Relaxed crystal structures

RbNbO3 (Amm2), relaxed in PBE:
{"group": "Amm2", "cell": {"a": 3.971, "b": 6.01, "c": 6.076}, "sites": [["Rb", "2a", 0, 0, 0], ["Nb", "2b", 0.5, 0, 0.4763], ["O", "2a", 0, 0, 0.532], ["O", "4e", 0.5, 0.2342, 0.281]]}

LaNbO4 (I41/amd), relaxed in PBE:
{"group": "I4_1/amd", "origin": 2, "cell": {"a": 7.636, "c": 6.899}, "sites": [["La", "4a", 0, 0.75, 0.125], ["Nb", "4b", 0, 0.25, 0.375], ["O", "16h", 0, 0.0656, 0.1995]]}
